Relaxed surfaces of Cu2HgSnTe3S (Cm)

Miller indices refer to the conventional cell with roughly a = 8.7 Å, b = 8.7 Å, c = 7.4 Å, beta = 125.2°. A slab's termination, or an adsorbate's site, needn't be the most stable one. Unless it was free, the lattice is the bulk crystal's, which may come from another functional.

A (001) slab (4 Cu, 2 Hg, 2 S, 2 Sn and 6 Te atoms), relaxed in RPBE with the first 8 atoms held:
16
Lattice="6.2513 0 0 -0.0053 6.2513 0 0 0 26.5517" pbc="T T F"
Hg 1.581 1.583 10.372
Sn 4.589 4.593 10.423
S 3.181 3.183 12.012
Te 6.212 6.217 12.151
Cu 4.581 1.811 13.276
Cu 1.807 4.582 13.276
Te 3.162 0.095 14.705
Te 0.092 3.162 14.705
Cu 4.658 1.485 8.415
Te 0.059 3.282 8.57
Te 2.954 5.986 8.562
Sn 1.511 1.514 16.543
Hg 4.684 4.69 16.551
S 0.018 0.187 18.032
Cu 1.452 4.858 18.301
Te 3.113 3.052 18.377

A (001) slab with C added as an adsorbate (1 C, 4 Cu, 2 Hg, 2 S, 2 Sn and 6 Te atoms), relaxed in RPBE with the first 11 atoms held:
17
Lattice="6.2513 0 0 -0.0053 6.2513 0 0 0 26.5517" pbc="T T F"
Te 3.113 3.052 6.925
Cu 1.452 4.858 7
S 0.018 0.187 7.27
Sn 1.511 1.514 8.759
Hg 4.684 4.69 8.75
Te 3.162 0.095 10.596
Te 0.092 3.162 10.596
Cu 4.581 1.811 12.026
Cu 1.807 4.582 12.026
Te 6.212 6.217 13.151
S 3.181 3.183 13.29
C 3.848 3.318 14.791
Hg 1.055 1.234 15.516
Sn 4.778 5.16 15.581
Cu 4.543 2.223 16.197
Te 0.303 3.576 17.151
Te 3.14 0.444 17.345

A (001) slab with C added as an adsorbate (1 C, 4 Cu, 2 Hg, 2 S, 2 Sn and 6 Te atoms), relaxed in RPBE with the first 11 atoms held:
17
Lattice="6.2513 0 0 -0.0053 6.2513 0 0 0 26.5517" pbc="T T F"
Cu 4.658 1.485 7.165
Te 0.059 3.282 7.32
Te 2.954 5.986 7.312
Hg 1.581 1.583 9.122
Sn 4.589 4.593 9.173
S 3.181 3.183 10.762
Te 6.212 6.217 10.901
Cu 4.581 1.811 12.026
Cu 1.807 4.582 12.026
Te 3.162 0.095 13.455
Te 0.092 3.162 13.455
Hg 4.222 4.188 15.006
Sn 1.171 1.11 15.314
Cu 0.712 5.04 16.941
Te 2.502 3.223 16.991
C 5.773 5.809 18.083
S 4.986 0.394 19.125

A (001) slab with O added as an adsorbate (4 Cu, 2 Hg, 1 O, 2 S, 2 Sn and 6 Te atoms), relaxed in RPBE with the first 11 atoms held:
17
Lattice="6.2513 0 0 -0.0053 6.2513 0 0 0 26.5517" pbc="T T F"
Cu 4.658 1.485 7.165
Te 0.059 3.282 7.32
Te 2.954 5.986 7.312
Hg 1.581 1.583 9.122
Sn 4.589 4.593 9.173
S 3.181 3.183 10.762
Te 6.212 6.217 10.901
Cu 4.581 1.811 12.026
Cu 1.807 4.582 12.026
Te 3.162 0.095 13.455
Te 0.092 3.162 13.455
Sn 1.41 1.379 15.262
Hg 4.712 4.74 15.315
O 2.809 1.885 16.651
S 6.179 0.246 16.846
Cu 1.525 5.104 17.25
Te 3.407 3.555 17.541

A (001) slab with O added as an adsorbate (4 Cu, 2 Hg, 1 O, 2 S, 2 Sn and 6 Te atoms), relaxed in RPBE with the first 11 atoms held:
17
Lattice="6.2513 0 0 -0.0053 6.2513 0 0 0 26.5517" pbc="T T F"
Te 3.113 3.052 6.925
Cu 1.452 4.858 7
S 0.018 0.187 7.27
Sn 1.511 1.514 8.759
Hg 4.684 4.69 8.75
Te 3.162 0.095 10.596
Te 0.092 3.162 10.596
Cu 4.581 1.811 12.026
Cu 1.807 4.582 12.026
Te 6.212 6.217 13.151
S 3.181 3.183 13.29
Sn 4.52 4.596 14.725
Hg 1.087 0.613 15.674
O 6.167 3.811 15.654
Te 3.093 5.365 17.06
Cu 4.584 1.062 17.199
Te 0.1 2.746 17.332

A (001) slab with O added as an adsorbate (4 Cu, 2 Hg, 1 O, 2 S, 2 Sn and 6 Te atoms), relaxed in RPBE with the first 11 atoms held:
17
Lattice="6.2513 0 0 -0.0053 6.2513 0 0 0 26.5517" pbc="T T F"
Cu 4.658 1.485 7.165
Te 0.059 3.282 7.32
Te 2.954 5.986 7.312
Hg 1.581 1.583 9.122
Sn 4.589 4.593 9.173
S 3.181 3.183 10.762
Te 6.212 6.217 10.901
Cu 4.581 1.811 12.026
Cu 1.807 4.582 12.026
Te 3.162 0.095 13.455
Te 0.092 3.162 13.455
Hg 4.382 4.434 15.21
Sn 1.438 1.412 15.323
S 6.2 6.113 16.865
Cu 1.555 4.677 17.129
Te 3.148 2.806 17.188
O 5.768 0.6 18.13

A (001) slab with CO added as an adsorbate (1 C, 4 Cu, 2 Hg, 1 O, 2 S, 2 Sn and 6 Te atoms), relaxed in RPBE with the first 11 atoms held:
18
Lattice="6.2513 0 0 -0.0053 6.2513 0 0 0 26.5517" pbc="T T F"
Te 3.113 3.052 6.925
Cu 1.452 4.858 7
S 0.018 0.187 7.27
Sn 1.511 1.514 8.759
Hg 4.684 4.69 8.75
Te 3.162 0.095 10.596
Te 0.092 3.162 10.596
Cu 4.581 1.811 12.026
Cu 1.807 4.582 12.026
Te 6.212 6.217 13.151
S 3.181 3.183 13.29
Sn 4.605 4.58 14.843
Hg 1.587 1.545 14.971
Te 0.004 3.234 16.716
Te 3.098 6.097 16.714
Cu 5.072 1.189 17.696
C 5.678 0.616 19.352
O 6.024 0.267 20.391

A (001) slab with CO added as an adsorbate (1 C, 4 Cu, 2 Hg, 1 O, 2 S, 2 Sn and 6 Te atoms), relaxed in RPBE with the first 11 atoms held:
18
Lattice="6.2513 0 0 -0.0053 6.2513 0 0 0 26.5517" pbc="T T F"
Cu 4.658 1.485 7.165
Te 0.059 3.282 7.32
Te 2.954 5.986 7.312
Hg 1.581 1.583 9.122
Sn 4.589 4.593 9.173
S 3.181 3.183 10.762
Te 6.212 6.217 10.901
Cu 4.581 1.811 12.026
Cu 1.807 4.582 12.026
Te 3.162 0.095 13.455
Te 0.092 3.162 13.455
Sn 1.504 1.495 15.279
Hg 4.665 4.683 15.29
S 0.046 0.155 16.76
Te 3.034 3.128 17.079
Cu 1.029 4.655 17.752
C 0.355 4.036 19.374
O 0.067 3.628 20.409

A (001) slab (6 Cu, 3 Hg, 3 S, 3 Sn and 9 Te atoms), relaxed in r2SCAN+rVV10 with the first 14 atoms held:
24
Lattice="6.0549 0 0 -0.0221 6.0549 0 0 0 32.1909" pbc="T T F"
S 3.06 3.071 11.898
Te 6 6.021 12.005
Cu 4.427 1.724 13.11
Cu 1.708 4.433 13.11
Te 3.06 0.063 14.513
Te 0.052 3.06 14.513
Sn 1.449 1.454 16.296
Hg 4.631 4.648 16.297
S 0.088 0.088 17.868
Te 3.027 3.038 17.975
Cu 4.791 1.45 19.081
Cu 1.433 4.796 19.081
Te 3.134 0.077 20.484
Te 0.065 3.135 20.484
Te 3.156 0.055 8.521
Te 5.728 2.784 8.519
Cu 1.4 4.447 8.519
Hg 1.56 1.59 10.3
Sn 4.431 4.443 10.331
Hg 1.544 1.554 22.302
Sn 4.495 4.509 22.267
S 3.25 3.014 23.753
Cu 1.671 4.425 23.918
Te 5.989 0.029 24.067

A (021) slab (6 Cu, 3 Hg, 3 S, 3 Sn and 9 Te atoms), relaxed in r2SCAN+rVV10 with the first 8 atoms held:
24
Lattice="7.3516 0 0 -0.0729 8.5471 0 0 0 22.5268" pbc="T T F"
Cu 1.344 4.275 10.623
Hg 5.071 2.092 10.925
Sn 5.031 6.6 10.924
Cu 1.117 0 10.99
Te 2.357 2.152 11.643
Te 2.346 6.426 11.608
S 6.292 8.54 11.841
Te 6.414 4.376 11.903
Sn 0.395 2.422 6.767
Cu 3.928 0.163 7.996
Hg 0.324 6.353 7.991
Te 5.152 2.306 8.056
Cu 3.613 4.278 8.095
Te 4.883 6.45 8.063
Te 1.482 0.268 8.407
S 1.452 4.158 8.373
Cu 6.238 0.002 14.128
Sn 2.514 2.293 14.438
Cu 5.924 4.277 14.451
Hg 2.322 6.429 14.558
S 3.762 4.274 15.109
Te 7.183 2.154 15.235
Te 7.022 6.435 15.3
Te 3.959 0.093 15.382

A (110) slab (12 Cu, 6 Hg, 6 S, 6 Sn and 18 Te atoms), relaxed in r2SCAN+rVV10 with the first 22 atoms held:
48
Lattice="7.306 0 0 -2.3794 11.0625 0 0 0 30.5293" pbc="T T F"
Te 6.463 3.786 11.866
Te 1.62 9.318 11.866
Hg 3.783 3.225 12.556
Hg -1.06 8.756 12.556
Te 7.216 0.065 13.074
Te 2.373 5.597 13.074
Cu -0.008 5.16 13.933
Cu 2.455 10.692 13.933
S 3.85 1.564 14.596
S -0.992 7.095 14.596
Sn 1.454 1.141 15.115
Sn 3.917 6.672 15.115
Te -0.09 3.358 15.755
Te 2.373 8.89 15.755
Cu 4.834 2.605 16.356
Cu -0.008 8.136 16.356
Te 4 4.908 17.283
Te -0.843 10.439 17.283
Hg 1.32 4.346 17.973
Hg 3.783 9.877 17.973
Te 4.752 1.187 18.49
Te -0.09 6.718 18.49
Te 0.157 9.957 7.389
Te 4.935 4.729 7.566
Hg 5.832 2.348 8.203
Cu -1.852 9.786 8.862
Cu 2.831 4.399 9.004
S 1.488 6.142 9.079
S 6.274 0.267 9.285
Sn 1.342 10.897 9.592
Sn -0.789 5.661 9.756
Te 2.409 2.24 10.267
Te 4.833 7.809 10.315
Cu 0.013 1.504 10.935
Cu 2.434 7.016 10.923
Cu 4.87 6.191 19.443
Cu 2.47 0.515 19.46
S 1.485 2.543 19.878
S 3.75 8.152 19.936
Sn 6.349 2.575 20.407
Sn 1.428 7.538 20.654
Cu 2.461 4.047 21.124
Te -0.371 9.69 21.24
Cu 4.318 9.816 21.24
Te 4.849 4.647 21.471
Hg 3.991 0.23 21.947
Te 6.466 0.8 22.662
Te 1.536 5.812 22.692

A (22-3) slab (10 Cu, 5 Hg, 5 S, 5 Sn and 15 Te atoms), relaxed in r2SCAN+rVV10 with the first 8 atoms held:
40
Lattice="6.0549 0 0 0.0443 17.07 0 0 0 23.1904" pbc="T T F"
Te 2.939 1.332 11.375
S 3.038 9.848 11.505
Sn 1.405 16.096 11.467
Hg 1.548 7.68 11.582
Cu 1.686 11.669 11.592
Te 3.024 5.298 11.747
Cu 1.344 3.362 11.815
Te 3.016 13.854 11.768
Te 2.875 14.075 7.016
Sn 1.374 11.624 7.104
Te 3.218 0.718 7.178
Te 3.295 9.589 7.386
S 3.034 5.513 7.455
Hg 2.191 3.118 7.799
Cu 2.086 7.452 7.952
Cu 1.678 16.029 8.098
Te 6.01 7.798 9.248
Cu 4.558 0.962 9.335
Hg 4.435 13.935 9.292
Sn 4.514 5.429 9.383
S 6.011 16.212 9.466
Te 6.016 3.094 9.614
Te 0.068 11.701 9.614
Cu 4.39 9.821 9.691
Te 5.971 12.046 13.504
S 0.011 3.379 13.6
Sn 4.429 9.708 13.616
Cu 4.659 5.116 13.707
Hg 4.335 1.423 13.839
Te 5.963 7.363 13.848
Te 6.011 16.072 13.846
Cu 4.39 14.067 13.955
Cu 1.937 7.576 15.266
Cu 2.034 16.099 15.275
Hg 2.083 12.206 15.38
Te 3.106 5.422 15.741
S 3.18 14.319 15.808
Sn 1.054 3.452 15.937
Te 3.046 9.687 16.021
Te 2.874 1.212 16.157

A (11-1) slab (12 Cu, 6 Hg, 6 S, 6 Sn and 18 Te atoms), relaxed in r2SCAN+rVV10 with the first 24 atoms held:
48
Lattice="7.3516 0 0 -2.4193 11.0599 0 0 0 30.4321" pbc="T T F"
Cu 3.883 3.426 11.383
Cu -1.002 8.956 11.383
Te 4.896 1.135 11.928
Te 0.011 6.665 11.928
Hg 0.258 1.541 12.524
Hg 2.724 7.071 12.524
S 4.018 4.863 13.135
S -0.867 10.393 13.135
Cu 6.122 5.404 13.791
Cu 1.237 10.934 13.791
Te 0.072 3.368 14.647
Te 2.538 8.898 14.647
Sn 2.758 3.934 15.069
Sn 5.224 9.464 15.069
Te 4.14 1.59 15.71
Te -0.745 7.12 15.71
Cu 6.422 2.318 16.767
Cu 1.537 7.848 16.767
Te 0.084 0.027 17.312
Te 2.55 5.557 17.312
Hg 2.797 0.433 17.908
Hg 5.263 5.963 17.908
S -0.794 3.755 18.519
S 1.672 9.285 18.519
S 1.289 5.991 7.724
S 6.323 0.161 7.946
Hg 5.468 2.347 8.263
Cu 3.02 6.56 8.863
Te -0.077 9.708 9.034
Cu 0.854 0.658 9.052
Te 4.833 4.698 9.223
Sn 0.27 5.106 9.651
Sn 2.434 10.378 9.815
Te 1.601 2.69 10.324
Te 4.08 8.206 10.39
Cu 1.301 4.274 19.143
Cu 3.75 9.886 19.215
Te 5.206 7.826 20.017
Te 2.542 2.242 20.072
Sn 5.305 2.616 20.397
Sn 0.519 8.557 20.581
Te 1.937 6.112 20.942
Te 6.458 0.288 21.305
Cu 1.577 0.441 21.516
Cu 4.43 6.062 21.582
Hg -0.065 5.137 22.333
Te 4.981 4.049 22.941
Te 0.54 9.934 22.87

A (010) slab (6 Cu, 3 Hg, 3 S, 3 Sn and 9 Te atoms), relaxed in r2SCAN+rVV10 with the first 8 atoms held:
24
Lattice="7.306 0 0 -2.3794 6.9848 0 0 0 25.2289" pbc="T T F"
Te 6.463 0.729 11.429
Sn -0.926 3.524 11.429
S 1.471 4.194 11.429
Hg 1.403 6.824 11.429
Cu 2.455 3.486 13.348
Te 2.373 0.936 13.595
Te 4.836 4.428 13.553
Cu 4.918 6.978 13.8
Sn 3.847 0.172 6.778
Te 1.804 4.287 7.126
S 6.3 0.581 7.258
Hg -0.549 2.992 7.569
Cu -2.294 6.97 9.126
Te 2.47 0.928 9.211
Te 4.887 4.403 9.24
Cu 2.463 3.492 9.502
S 6.236 0.809 15.632
Te 1.461 4.227 15.579
Sn 3.865 0.034 15.795
Hg 6.005 3.482 16.031
Cu -2.099 6.846 17.106
Cu 2.967 3.283 17.349
Te 2.456 0.899 17.998
Te 4.876 4.601 18.235

A (10-1) slab (6 Cu, 3 Hg, 3 S, 3 Sn and 9 Te atoms), relaxed in r2SCAN+rVV10 with the first 8 atoms held:
24
Lattice="7.3789 0 0 0 8.5786 0 0 0 22.3659" pbc="T T F"
Sn 1.389 4.289 10.598
Hg 1.528 0 10.787
Cu 5.026 1.919 10.868
Cu 5.026 6.66 10.868
Te 4.061 4.289 11.421
S 4.039 0 11.571
Te 0.035 2.166 11.768
Te 0.035 6.413 11.768
Sn 6.168 0 6.552
Te 1.362 0 7.903
Cu 2.432 2.29 7.909
Cu 2.432 6.288 7.909
Hg 6.243 4.289 7.957
S 1.479 4.289 8.06
Te 4.904 1.943 8.27
Te 4.904 6.636 8.27
Sn 3.967 0 14.081
Cu 0.211 2.348 14.336
Cu 0.211 6.231 14.336
Hg 4.306 4.289 14.398
Te 6.606 0 14.959
S 6.719 4.289 14.966
Te 2.64 2.145 15.214
Te 2.64 6.434 15.214

A (132) slab (12 Cu, 6 Hg, 6 S, 6 Sn and 18 Te atoms), relaxed in r2SCAN+rVV10 with the first 19 atoms held:
48
Lattice="11.2264 0 0 -3.1754 10.8608 0 0 0 25.0794" pbc="T T F"
Te -1.03 7.447 10.663
Sn 4.633 10.699 10.73
Te 6.506 8.65 10.759
Cu 4.145 1.048 11.21
S 2.339 10.123 11.504
Te 1.702 0.411 11.683
Hg -0.012 2.635 11.678
Cu 7.202 4.005 11.824
Te 8.605 1.887 12.458
Sn 3.041 5.14 12.526
Te 4.915 3.091 12.554
Cu -0.622 6.35 13.005
S 0.748 4.563 13.299
Te 8.162 5.712 13.478
Hg 6.448 7.936 13.473
Cu 2.436 9.306 13.619
Te 3.839 7.189 14.253
Te 0.149 8.392 14.349
Sn -1.725 10.441 14.321
S -2.539 10.242 7.832
Te 7.976 0.456 8.016
Cu 10.448 0.998 8.276
Sn -0.133 10.163 8.252
Sn 9.33 5.746 8.421
Hg 6.531 2.683 8.717
Te 3.803 2.052 8.768
Te -0.263 3.39 8.948
Cu 2.142 3.875 9.076
S 7.255 4.845 9.725
Te 3.299 5.963 9.752
Cu 5.75 6.406 9.978
Cu -2.373 9.551 9.973
Hg 1.585 8.082 10.112
Cu 8.803 0.893 14.833
S 7.143 10.02 14.906
Hg 4.434 2.733 15.316
Cu 0.744 3.766 15.481
Te 3.458 10.675 15.594
Te 2.074 1.59 16.145
Sn 7.802 4.844 16.126
Te 9.686 2.811 16.321
Cu 4.065 6.263 16.616
Cu 6.856 8.57 16.559
S 5.478 4.483 16.827
Hg -0.204 6.864 16.774
Te 1.833 5.211 17.358
Te 4.501 8.726 17.402
Te 8.422 7.022 17.75

A (041) slab (12 Cu, 6 Hg, 6 S, 6 Sn and 18 Te atoms), relaxed in r2SCAN+rVV10 with the first 19 atoms held:
48
Lattice="8.5474 0 0 -4.1483 12.6876 0 0 0 25.8076" pbc="T T F"
Te 2.141 0.585 10.594
Hg -1.986 8.615 11.177
Sn 2.053 8.614 11.177
S 0.124 10.094 11.708
Te 4.289 10.194 11.744
Cu 4.346 4.967 11.906
Cu 0.073 4.814 12.33
Te 2.204 6.218 12.572
Te 6.478 6.204 12.612
Sn 1.99 1.545 13.195
Hg 6.498 1.546 13.196
S 0.061 3.025 13.727
Te 4.227 3.125 13.763
Cu 0.135 10.586 13.924
Cu 4.409 10.433 14.349
Te -2.007 11.837 14.591
Te 2.267 11.823 14.631
Sn -2.221 7.164 15.213
Hg 2.287 7.165 15.214
Sn -2.34 10.224 6.688
Hg 2.264 10.621 7.749
Te -0.158 11.854 7.714
S 4.48 11.708 7.791
Te -2.188 7.896 8.444
Sn 6.198 2.891 8.536
Te 2.203 7.823 8.471
Cu -0.024 6.727 8.738
Cu 4.325 6.489 8.906
Hg 2.269 3.218 9.696
S 4.451 4.453 9.713
Te -0.173 4.459 9.757
Cu 4.322 12.108 9.998
Cu 0.154 11.872 10.291
Te 6.335 0.769 10.5
S 4.384 8.659 15.68
Te 0.035 8.765 15.678
Cu 0.079 3.66 15.916
Cu 4.353 3.47 16.312
Te 2.22 4.815 16.707
Te 6.484 4.867 16.759
Sn 6.33 0.215 17.231
Hg 2.191 0.061 17.416
S 4.335 1.568 17.532
Cu 4.345 9.763 17.587
Te -0.015 1.828 17.749
Cu 0.025 9.912 17.904
Te 2.263 10.604 18.793
Te -2.166 10.443 18.908

A (20-1) slab (6 Cu, 3 Hg, 3 S, 3 Sn and 9 Te atoms), relaxed in r2SCAN+rVV10 with the first 8 atoms held:
24
Lattice="7.3516 0 0 -2.3465 6.9671 0 0 0 25.1163" pbc="T T F"
Te 1.601 4.131 11.413
S 6.365 0.709 11.523
Cu 1.117 1.56 11.522
Cu 3.883 5.41 11.522
Sn 5.104 1.615 13.468
Te 2.419 0.929 13.638
Te 4.896 4.378 13.638
Hg 0.258 5.096 13.703
Te 6.493 0.617 6.902
S 1.479 4.219 7.315
Cu 1.01 2.076 7.688
Cu 3.36 5.348 7.688
Hg 5.281 1.487 9.189
Sn 0.22 5.124 9.191
Te 2.464 0.922 9.41
Te 4.918 4.337 9.41
Te 6.463 0.639 15.691
Cu 1.425 1.918 15.844
S 1.513 4.194 15.753
Cu 3.642 5.004 15.844
Hg 4.585 1.988 17.35
Te 2.247 0.747 17.979
Te 5.014 4.599 17.979
Sn 0.569 4.873 18.062

A (130) slab (8 Cu, 4 Hg, 4 S, 4 Sn and 12 Te atoms), relaxed in r2SCAN+rVV10 with the first 13 atoms held:
32
Lattice="7.306 0 0 0.0838 11.3211 0 0 0 24.5265" pbc="T T F"
Cu 2.455 4.124 10.332
Te 4.084 8.764 10.506
Hg 1.403 7.94 10.844
Te 2.373 1.67 11.07
Cu 7.298 0.721 11.238
S 1.471 5.506 11.84
Sn 6.38 4.886 12.094
Te 7.299 9.776 12.433
Cu 4.918 8.981 12.979
Te 6.463 2.3 13.153
Hg 3.783 1.476 13.49
Te 4.836 6.528 13.716
Cu 2.455 5.578 13.884
Te 2.241 0.619 7.168
Te 1.833 3.403 7.659
Te 0.525 8.083 8.166
Cu 0.5 10.595 8.288
Hg 6.678 3.182 8.743
S 6.245 0.644 9.231
Cu 5.743 7.362 9.264
Sn 3.855 0.017 9.437
Te 4.871 5.008 9.707
S 3.811 10.309 14.402
Sn 1.401 9.687 14.825
Te 2.445 3.328 15.192
Cu 0.041 2.359 15.653
Hg 6.576 5.826 15.763
Te 1.719 7.111 15.848
Cu 5.239 11.129 15.827
Te 0.136 0 16.716
Sn 4.449 2.195 16.871
S 6.334 3.771 17.126

A (31-1) slab (8 Cu, 4 Hg, 4 S, 4 Sn and 12 Te atoms), relaxed in r2SCAN+rVV10 with the first 12 atoms held:
32
Lattice="7.3516 0 0 -0.1925 11.2664 0 0 0 24.6375" pbc="T T F"
Cu 6.003 0.179 10.645
S 3.898 0.966 10.969
Hg 4.951 7.347 11.322
Te 2.238 8.035 11.534
Cu 3.763 3.063 11.827
Te 1.481 4.288 12.212
Sn 2.446 10.657 12.425
Te 7.112 11.226 12.842
Cu 0.997 6.625 13.287
S 6.245 7.412 13.612
Hg 0.139 2.527 13.965
Te 4.777 3.215 14.177
Te 2.279 9.619 7.28
Sn 4.355 7.825 7.778
S 1.049 5.853 8.173
Cu 3.144 5.693 8.659
Te 7.171 1.639 8.788
Hg 2.305 0.45 9.016
Cu 1.314 7.957 9.074
Te 6.232 9.084 9.517
Sn 0.178 4.213 9.757
Te 4.804 4.734 10.221
Cu 6.225 9.466 14.601
Te 3.72 10.837 14.929
Sn 4.996 5.847 15.009
Cu 2.971 1.939 15.396
Te 2.37 6.499 15.488
Hg 1.713 9.252 15.909
S 1.097 2.563 16.309
Cu 0.86 4.728 16.458
Te 6.656 9.013 17.118
Te 6.394 6.152 17.43

A (221) slab (10 Cu, 5 Hg, 5 S, 5 Sn and 15 Te atoms), relaxed in r2SCAN+rVV10 with the first 8 atoms held:
40
Lattice="6.0549 0 0 0.1326 16.9435 0 0 0 23.1488" pbc="T T F"
Te 3.046 0.995 11.435
Cu 4.835 15.975 11.407
Te 3.082 9.445 11.456
Sn 4.443 3.391 11.568
Cu 4.449 7.278 11.632
S 3.082 5.468 11.72
Hg 4.675 11.745 11.686
Te 3.072 14.069 11.742
Te 3.016 5.528 6.942
Sn 4.627 7.909 7.104
Te 3.107 13.824 7.124
Te 2.812 1.444 7.238
S 2.941 9.678 7.536
Cu 4.117 3.502 7.868
Cu 3.968 11.572 7.906
Hg 4.341 16.216 7.984
Te 0.051 3.165 9.346
Te 6.109 11.597 9.255
Cu 1.455 0.972 9.362
Hg 1.743 5.528 9.394
Cu 1.641 9.559 9.352
Sn 1.538 13.961 9.394
Te 5.996 7.676 9.619
S 0.242 16.092 9.657
Te 0.108 7.278 13.573
Cu 1.856 5.36 13.661
Sn 1.447 9.752 13.723
Te 6.024 15.781 13.663
Te 0.062 3.43 13.801
S 0.166 11.901 13.784
Cu 1.495 13.758 13.787
Hg 1.614 0.944 13.88
Cu 4.397 11.874 15.023
Cu 4.137 2.885 15.232
Hg 3.942 7.292 15.378
S 3.077 1.098 15.921
Te 3.09 9.877 15.947
Te 2.935 13.74 15.892
Te 2.839 4.92 15.975
Sn 4.658 15.989 16.17

A (311) slab (12 Cu, 6 Hg, 6 S, 6 Sn and 18 Te atoms), relaxed in r2SCAN+rVV10 with the first 19 atoms held:
48
Lattice="11.2264 0 0 -3.08 10.8389 0 0 0 24.5886" pbc="T T F"
Cu 4.002 9.451 10.253
S 8.99 5.089 10.738
Sn 6.696 6.052 10.782
Te -0.046 1.762 10.899
Cu 8.893 2.879 11.247
Te -0.459 8.888 11.648
Te 1.576 5.584 11.79
Hg 8.158 9.953 11.83
Cu -0.867 6.333 12.052
S 4.121 1.971 12.536
Sn 1.827 2.934 12.58
Te 3.231 9.483 12.698
Cu 0.944 10.6 13.046
Te 5.899 5.77 13.447
Te 7.934 2.466 13.589
Hg 3.289 6.835 13.629
Cu 5.49 3.215 13.851
S 7.399 9.692 14.335
Sn 5.105 10.655 14.379
S 10.78 0.558 7.125
Te -1.429 8.034 7.248
Sn 9.244 2.359 7.728
Te 1.304 4.306 7.875
Te 3.293 1.01 8.114
Cu 7.919 9.462 8.114
Cu 0.86 1.843 8.454
Hg -0.96 5.635 8.52
Te 4.929 4.97 8.963
S 2.609 8.217 8.975
Sn 0.392 9.242 8.993
Cu 2.564 5.986 9.402
Te 7.522 1.172 9.775
Hg 4.949 2.345 9.926
Te 6.442 8.722 9.988
Te -1.567 6.749 14.56
Hg 9.831 4.065 14.8
Cu 7.18 7.439 15.014
Cu 0.839 0.165 15.104
Te 0.969 2.704 15.306
Te 0.119 10.243 15.464
Cu 2.56 4.51 15.981
S 2.387 6.698 16.051
Te 4.888 3.743 16.393
Hg 5.307 0.951 16.502
Cu 4.269 7.731 16.703
Sn 0.122 7.623 16.782
Te 6.25 6.321 17.137
Te 4.5 10.244 17.059

A (041) slab (12 Cu, 6 Hg, 6 S, 6 Sn and 18 Te atoms), relaxed in r2SCAN+rVV10 with the first 19 atoms held:
48
Lattice="8.5474 0 0 -4.1483 12.6876 0 0 0 26.2288" pbc="T T F"
S 0.061 5.925 10.979
Te 4.227 6.025 11.015
Cu 4.284 0.798 11.177
Cu 0.01 0.646 11.601
Te 2.141 2.05 11.843
Te 6.415 2.035 11.884
Sn -2.221 10.064 12.466
Hg 2.287 10.065 12.467
S 4.398 11.544 12.998
Te 0.015 11.644 13.034
Cu 0.073 6.417 13.195
Cu 4.346 6.265 13.62
Te -2.07 7.668 13.862
Te 2.204 7.654 13.902
Hg 2.225 2.996 14.485
Sn 6.264 2.995 14.485
S 4.335 4.475 15.016
Te -0.047 4.575 15.052
Cu 4.409 12.036 15.213
Te 6.267 3.802 7.485
Te 2.084 3.793 7.694
Sn 1.979 11.613 7.732
Cu -0.146 2.659 8.016
Cu 4.218 2.464 8.115
S 4.397 0.426 8.958
Te 8.321 0.363 9.024
Hg -1.911 11.866 8.957
Te 2.062 9.438 9.673
Te -2.051 9.178 9.757
Cu 4.199 8.242 9.908
Cu 0.122 7.92 10.113
Hg 6.454 4.378 10.162
Sn 1.995 4.465 10.362
Cu 0.061 11.852 15.641
Te 6.379 0.565 15.913
Te 2.122 0.615 15.99
Sn 2.039 8.644 16.519
Hg -2.096 8.468 16.671
S 0.059 10.004 16.901
Te 4.261 10.243 17.059
Cu 4.313 5.138 17.202
Cu 0.044 5.031 17.586
Te 2.184 6.368 18.088
Hg 6.522 2.211 18.169
Te 6.407 6.193 18.25
Sn 2.012 1.604 18.656
S 0.142 3.207 18.929
Te 4.197 3.361 19.104

A (100) slab (6 Cu, 3 Hg, 3 S, 3 Sn and 9 Te atoms), relaxed in r2SCAN+rVV10 with the first 8 atoms held:
24
Lattice="7.306 0 0 0 8.5786 0 0 0 22.3613" pbc="T T F"
Te 7.216 2.166 10.632
Te 7.216 6.413 10.632
Te 4 0 10.839
S 3.85 4.289 10.867
Sn 1.454 4.289 11.537
Cu 4.834 2.37 11.574
Cu 4.834 6.208 11.574
Hg 1.32 0 11.729
Te 2.446 2.1 7.055
Te 2.446 6.479 7.055
Te 6.533 4.289 7.345
S 6.351 0 7.465
Sn 3.954 0 8.038
Cu 0.044 1.954 8.055
Hg 3.887 4.289 8.082
Cu 0.044 6.625 8.055
Te 4.761 1.897 14.142
Te 4.761 6.682 14.142
S 1.187 0 14.361
Te 1.446 4.289 14.392
Cu 2.284 1.897 14.478
Hg 5.964 4.289 14.476
Cu 2.284 6.681 14.478
Sn 6.314 0 15.698
